Relaxed surfaces of Ba2Ag6As5 (I4/mmm)

Miller indices refer to the conventional cell with roughly a = 4.6 Å, c = 28.3 Å. A slab's termination, or an adsorbate's site, needn't be the most stable one. Unless it was free, the lattice is the bulk crystal's, which may come from another functional.

A (107) slab (18 Ag, 15 As and 6 Ba atoms), relaxed in RPBE:
39
Lattice="4.6617 0 0 -2.3308 21.8205 0 0 0 24.2629" pbc="T T F"
Ag 0 9.237 8.522
As 2.331 15.456 8.469
As 0 6.483 8.84
Ba 0 13 8.852
As 2.331 10.552 9.002
Ag 2.331 18.056 9.001
Ag 2.331 0.32 9.112
Ag 2.331 7.667 9.061
Ba 2.331 4.105 9.185
As 0 19.44 9.179
Ag 0 16.428 9.278
As 0 1.588 9.469
Ag 2.331 20.658 10.157
Ag 2.331 14.682 11.047
As 2.331 11.789 11.231
Ag 0 5.684 11.437
As 0 2.887 11.647
Ag 0 18.583 11.732
Ba 0 9.213 11.778
As 0 15.755 12.131
Ba 2.331 0.478 12.484
Ag 0 12.928 12.531
As 2.331 6.803 12.616
Ag 2.331 4.006 12.826
As 2.331 19.722 13.032
Ag 2.331 16.829 13.216
Ag 2.331 10.852 14.106
As 2.331 8.103 14.794
Ag 0 15.083 14.985
Ba 0 5.585 15.078
As 0 12.07 15.084
Ag 0 2.023 15.202
Ag 0 9.37 15.151
Ag 2.331 13.454 15.262
As 2.331 20.958 15.261
As 2.331 3.207 15.423
Ba 0 18.511 15.411
Ag 2.331 0.453 15.741
As 2.331 16.055 15.794

A (107) slab with H added as an adsorbate (36 Ag, 30 As, 12 Ba and 1 H atoms), relaxed in RPBE with the first 40 atoms held:
79
Lattice="9.3234 0 0 -2.3308 21.8205 0 0 0 24.2629" pbc="T T F"
As 2.331 15.456 7.219
As 6.993 15.456 7.219
Ag 0 9.237 7.272
Ag 4.662 9.237 7.272
As 0 6.483 7.59
As 4.662 6.483 7.59
Ba 0 13 7.602
Ba 4.662 13 7.602
Ag 2.331 7.667 7.811
Ag 6.993 7.667 7.811
As 2.331 10.552 7.752
As 6.993 10.552 7.752
Ag 2.331 18.056 7.751
Ag 6.993 18.056 7.751
Ag 2.331 0.32 7.862
Ag 6.993 0.32 7.862
Ba 2.331 4.105 7.935
Ba 6.993 4.105 7.935
As 0 19.44 7.929
As 4.662 19.44 7.929
Ag 0 16.428 8.028
Ag 4.662 16.428 8.028
As 0 1.588 8.219
As 4.662 1.588 8.219
Ag 2.331 20.658 8.907
Ag 6.993 20.658 8.907
Ag 2.331 14.682 9.797
Ag 6.993 14.682 9.797
As 2.331 11.789 9.981
As 6.993 11.789 9.981
Ag 0 5.684 10.187
Ag 4.662 5.684 10.187
As 0 2.887 10.397
As 4.662 2.887 10.397
Ba 0 9.213 10.528
Ba 4.662 9.213 10.528
Ag 0 18.583 10.482
Ag 4.662 18.583 10.482
As 0 15.755 10.881
As 4.662 15.755 10.881
Ba 7.007 0.49 11.25
Ba 2.317 0.49 11.25
Ag 0.037 12.941 11.288
Ag 4.624 12.937 11.284
As 2.331 6.796 11.353
As 6.992 6.797 11.354
Ag 2.33 17.109 11.434
Ag 2.332 4.003 11.57
Ag 6.991 4.004 11.569
As 6.992 19.729 11.775
As 2.331 19.822 11.815
Ag 6.993 16.829 11.955
Ag 2.331 10.775 12.884
Ag 6.993 10.823 12.858
As 2.331 8.067 13.544
As 6.993 8.062 13.548
Ba -0.001 5.542 13.829
Ba 4.663 5.542 13.827
As -0.005 12.038 13.823
As 4.668 12.038 13.821
Ag -0.018 15.026 13.812
Ag 4.681 15.026 13.794
Ag -0.011 9.327 13.91
Ag 4.673 9.326 13.91
Ag 2.332 13.413 13.866
Ag 0 1.976 13.996
Ag 4.662 1.976 14.022
Ag 6.992 13.39 14.069
Ba -0.007 18.489 14.108
Ba 4.669 18.488 14.11
As 2.331 20.9 14.136
As 6.993 20.913 14.053
As 2.33 3.168 14.157
As 6.993 3.167 14.156
Ag 2.332 0.391 14.513
Ag 6.992 0.391 14.512
As 6.993 16.022 14.527
As 2.332 15.966 14.637
H 2.334 15.622 16.141

A (107) slab with H added as an adsorbate (36 Ag, 30 As, 12 Ba and 1 H atoms), relaxed in RPBE with the first 40 atoms held:
79
Lattice="9.3234 0 0 -2.3308 21.8205 0 0 0 24.2629" pbc="T T F"
As 2.331 15.456 7.219
As 6.993 15.456 7.219
Ag 0 9.237 7.272
Ag 4.662 9.237 7.272
As 0 6.483 7.59
As 4.662 6.483 7.59
Ba 0 13 7.602
Ba 4.662 13 7.602
Ag 2.331 7.667 7.811
Ag 6.993 7.667 7.811
As 2.331 10.552 7.752
As 6.993 10.552 7.752
Ag 2.331 18.056 7.751
Ag 6.993 18.056 7.751
Ag 2.331 0.32 7.862
Ag 6.993 0.32 7.862
Ba 2.331 4.105 7.935
Ba 6.993 4.105 7.935
As 0 19.44 7.929
As 4.662 19.44 7.929
Ag 0 16.428 8.028
Ag 4.662 16.428 8.028
As 0 1.588 8.219
As 4.662 1.588 8.219
Ag 2.331 20.658 8.907
Ag 6.993 20.658 8.907
Ag 2.331 14.682 9.797
Ag 6.993 14.682 9.797
As 2.331 11.789 9.981
As 6.993 11.789 9.981
Ag 0 5.684 10.187
Ag 4.662 5.684 10.187
As 0 2.887 10.397
As 4.662 2.887 10.397
Ba 0 9.213 10.528
Ba 4.662 9.213 10.528
Ag 0 18.583 10.482
Ag 4.662 18.583 10.482
As 0 15.755 10.881
As 4.662 15.755 10.881
Ba 2.317 0.473 11.236
Ba 7.007 0.472 11.236
As 2.33 6.808 11.341
As 6.993 6.802 11.347
Ag -0.019 12.947 11.336
Ag 4.678 12.95 11.342
Ag 2.332 4.015 11.58
Ag 6.991 4.011 11.579
As 2.332 19.764 11.765
As 6.994 19.758 11.814
Ag 2.334 16.851 11.965
Ag 6.982 15.776 12.337
Ag 6.994 10.868 12.733
Ag 2.331 10.901 12.813
As 2.332 8.136 13.505
As 6.993 8.146 13.501
Ba 0 5.63 13.827
Ba 4.662 5.63 13.833
Ag 4.663 2.066 13.936
Ag 0.004 9.423 13.897
Ag 4.658 9.424 13.898
As 0.026 12.11 13.893
As 4.643 12.106 13.9
Ag 2.34 13.536 13.92
Ag 0.002 2.064 13.96
Ag 6.993 13.379 14.047
As 2.333 20.992 14.015
As 6.994 21.016 14.021
Ag -0.029 15.1 14.089
Ba 0.011 18.568 14.106
Ba 4.656 18.566 14.106
As 2.332 3.244 14.175
As 6.994 3.243 14.174
Ag 4.699 15.103 14.161
Ag 2.338 0.488 14.494
Ag 6.989 0.488 14.494
As 2.331 16.145 14.55
As 7.003 16.158 15.071
H 7.033 15.227 16.289

A (107) slab (36 Ag, 30 As and 12 Ba atoms), relaxed in RPBE with the first 40 atoms held:
78
Lattice="9.3234 0 0 -2.3308 21.8205 0 0 0 24.2629" pbc="T T F"
As 2.331 15.456 7.219
As 6.993 15.456 7.219
Ag 0 9.237 7.272
Ag 4.662 9.237 7.272
As 0 6.483 7.59
As 4.662 6.483 7.59
Ba 0 13 7.602
Ba 4.662 13 7.602
Ag 2.331 7.667 7.811
Ag 6.993 7.667 7.811
As 2.331 10.552 7.752
As 6.993 10.552 7.752
Ag 2.331 18.056 7.751
Ag 6.993 18.056 7.751
Ag 2.331 0.32 7.862
Ag 6.993 0.32 7.862
Ba 2.331 4.105 7.935
Ba 6.993 4.105 7.935
As 0 19.44 7.929
As 4.662 19.44 7.929
Ag 0 16.428 8.028
Ag 4.662 16.428 8.028
As 0 1.588 8.219
As 4.662 1.588 8.219
Ag 2.331 20.658 8.907
Ag 6.993 20.658 8.907
Ag 2.331 14.682 9.797
Ag 6.993 14.682 9.797
As 2.331 11.789 9.981
As 6.993 11.789 9.981
Ag 0 5.684 10.187
Ag 4.662 5.684 10.187
As 0 2.887 10.397
As 4.662 2.887 10.397
Ba 0 9.213 10.528
Ba 4.662 9.213 10.528
Ag 0 18.583 10.482
Ag 4.662 18.583 10.482
As 0 15.755 10.881
As 4.662 15.755 10.881
Ba 2.332 0.476 11.24
Ba 6.993 0.477 11.239
Ag 0.004 12.938 11.275
Ag 4.656 12.937 11.267
As 2.331 6.808 11.361
As 6.993 6.808 11.362
Ag 2.331 4.008 11.575
Ag 6.992 4.008 11.575
As 2.331 19.733 11.779
As 6.993 19.735 11.778
Ag 2.331 16.845 11.956
Ag 6.995 16.851 11.952
Ag 6.995 10.85 12.874
Ag 2.332 10.855 12.87
As 2.332 8.109 13.536
As 6.993 8.108 13.538
Ag 0.004 15.095 13.731
Ag 4.666 15.089 13.73
Ba 0 5.588 13.832
Ba 4.663 5.589 13.832
As 0.003 12.082 13.824
As 4.666 12.085 13.816
Ag 4.664 2.026 13.949
Ag 0.002 9.374 13.908
Ag 4.662 9.377 13.907
Ag 0.001 2.025 13.95
Ag 2.333 13.454 14.017
Ag 6.999 13.452 14.016
As 2.333 20.963 14.019
As 6.995 20.962 14.02
As 2.332 3.206 14.168
As 6.994 3.207 14.168
Ba 0.001 18.518 14.166
Ba 4.664 18.519 14.165
Ag 2.333 0.449 14.496
Ag 6.995 0.449 14.497
As 2.336 16.06 14.532
As 6.996 16.06 14.527

A (107) slab with H added as an adsorbate (36 Ag, 30 As, 12 Ba and 1 H atoms), relaxed in RPBE with the first 50 atoms held:
79
Lattice="9.3234 0 0 -2.3308 21.8205 0 0 0 24.2629" pbc="T T F"
As 2.331 15.456 7.219
As 6.993 15.456 7.219
Ag 0 9.237 7.273
Ag 4.662 9.237 7.273
As 0 6.483 7.59
As 4.662 6.483 7.59
Ba 0 12.999 7.602
Ba 4.662 12.999 7.602
Ag 2.331 18.056 7.749
Ag 6.993 18.056 7.749
Ag 2.331 7.667 7.812
Ag 6.993 7.667 7.812
As 2.331 10.552 7.753
As 6.993 10.552 7.753
Ag 2.331 0.32 7.862
Ag 6.993 0.32 7.862
Ba 2.331 4.104 7.934
Ba 6.993 4.104 7.934
As 0 19.44 7.929
As 4.662 19.44 7.929
Ag 0 16.428 8.028
Ag 4.662 16.428 8.028
As 0 1.587 8.219
As 4.662 1.587 8.219
Ag 2.331 20.658 8.907
Ag 6.993 20.658 8.907
Ag 2.331 14.683 9.796
Ag 6.993 14.683 9.796
As 2.331 11.789 9.982
As 6.993 11.789 9.982
Ag 0 5.685 10.186
Ag 4.662 5.685 10.186
As 0 2.887 10.396
As 4.662 2.887 10.396
Ba 0 9.213 10.529
Ba 4.662 9.213 10.529
Ag 0 18.583 10.482
Ag 4.662 18.583 10.482
As 0 15.755 10.881
As 4.662 15.755 10.881
Ba 2.331 0.477 11.234
Ba 6.993 0.477 11.234
Ag 0 12.928 11.281
Ag 4.662 12.928 11.281
As 2.331 6.803 11.366
As 6.993 6.803 11.366
Ag 2.331 4.005 11.576
Ag 6.993 4.005 11.576
As 2.331 19.721 11.781
As 6.993 19.721 11.781
Ag 6.992 17.054 11.475
Ag 2.33 16.85 11.94
Ag 2.331 10.805 12.888
Ag 6.992 10.755 12.924
As 2.331 8.049 13.57
As 6.993 8.06 13.564
Ba 0.001 5.53 13.827
Ba 4.661 5.528 13.825
As 0.002 12.033 13.823
As 4.658 12.029 13.819
Ag 6.991 13.416 13.818
Ag 0.017 15.019 13.8
Ag 4.646 15.027 13.811
Ag 0.013 9.312 13.916
Ag 4.649 9.31 13.917
Ag 0 1.959 14.028
Ag 4.662 1.962 14.006
Ag 2.331 13.39 14.036
Ba 0.008 18.47 14.115
Ba 4.654 18.472 14.112
As 2.331 20.888 14.068
As 6.993 20.877 14.085
As 2.33 3.156 14.155
As 6.993 3.157 14.154
Ag 2.331 0.371 14.493
Ag 6.993 0.371 14.493
As 2.329 16.014 14.512
As 6.994 15.949 14.65
H 6.998 15.571 16.146

A (107) slab with H added as an adsorbate (36 Ag, 30 As, 12 Ba and 1 H atoms), relaxed in RPBE with the first 50 atoms held:
79
Lattice="9.3234 0 0 -2.3308 21.8205 0 0 0 24.2629" pbc="T T F"
As 2.331 15.456 7.219
As 6.993 15.456 7.219
Ag 0 9.237 7.273
Ag 4.662 9.237 7.273
As 0 6.483 7.59
As 4.662 6.483 7.59
Ba 0 12.999 7.602
Ba 4.662 12.999 7.602
Ag 2.331 18.056 7.749
Ag 6.993 18.056 7.749
Ag 2.331 7.667 7.812
Ag 6.993 7.667 7.812
As 2.331 10.552 7.753
As 6.993 10.552 7.753
Ag 2.331 0.32 7.862
Ag 6.993 0.32 7.862
Ba 2.331 4.104 7.934
Ba 6.993 4.104 7.934
As 0 19.44 7.929
As 4.662 19.44 7.929
Ag 0 16.428 8.028
Ag 4.662 16.428 8.028
As 0 1.587 8.219
As 4.662 1.587 8.219
Ag 2.331 20.658 8.907
Ag 6.993 20.658 8.907
Ag 2.331 14.683 9.796
Ag 6.993 14.683 9.796
As 2.331 11.789 9.982
As 6.993 11.789 9.982
Ag 0 5.685 10.186
Ag 4.662 5.685 10.186
As 0 2.887 10.396
As 4.662 2.887 10.396
Ba 0 9.213 10.529
Ba 4.662 9.213 10.529
Ag 0 18.583 10.482
Ag 4.662 18.583 10.482
As 0 15.755 10.881
As 4.662 15.755 10.881
Ba 2.331 0.477 11.234
Ba 6.993 0.477 11.234
Ag 0 12.928 11.281
Ag 4.662 12.928 11.281
As 2.331 6.803 11.366
As 6.993 6.803 11.366
Ag 2.331 4.005 11.576
Ag 6.993 4.005 11.576
As 2.331 19.721 11.781
As 6.993 19.721 11.781
Ag 2.331 16.828 11.974
Ag 6.981 15.768 12.34
Ag 6.995 10.869 12.734
Ag 2.33 10.883 12.833
As 2.332 8.138 13.524
As 6.993 8.147 13.517
Ba 0 5.623 13.832
Ba 4.663 5.623 13.835
Ag 0.002 2.054 13.942
Ag -0.001 9.425 13.908
Ag 4.664 9.425 13.908
As 0.022 12.115 13.853
As 4.646 12.111 13.854
Ag 2.342 13.543 13.866
Ag 4.663 2.06 13.953
As 2.333 20.976 14.017
As 6.994 21.002 13.981
Ag 6.992 13.377 14.063
Ag -0.029 15.094 14.101
Ba 0.006 18.557 14.104
Ba 4.659 18.556 14.103
As 2.331 3.231 14.175
As 6.995 3.231 14.174
Ag 4.699 15.098 14.181
Ag 2.336 0.476 14.489
Ag 6.991 0.475 14.489
As 2.329 16.133 14.56
As 7.001 16.144 15.078
H 7.037 15.222 16.304
